Relaxed crystal structures

Nd3TlN (Pm-3m), relaxed in r2SCAN:
{"group": "Pm-3m", "cell": {"a": 5.022}, "sites": [["Nd", "3c", 0, 0.5, 0.5], ["Tl", "1a", 0, 0, 0], ["N", "1b", 0.5, 0.5, 0.5]]}

Y3TlN (Pm-3m), relaxed in r2SCAN:
{"group": "Pm-3m", "cell": {"a": 4.805}, "sites": [["Y", "3c", 0, 0.5, 0.5], ["Tl", "1a", 0, 0, 0], ["N", "1b", 0.5, 0.5, 0.5]]}
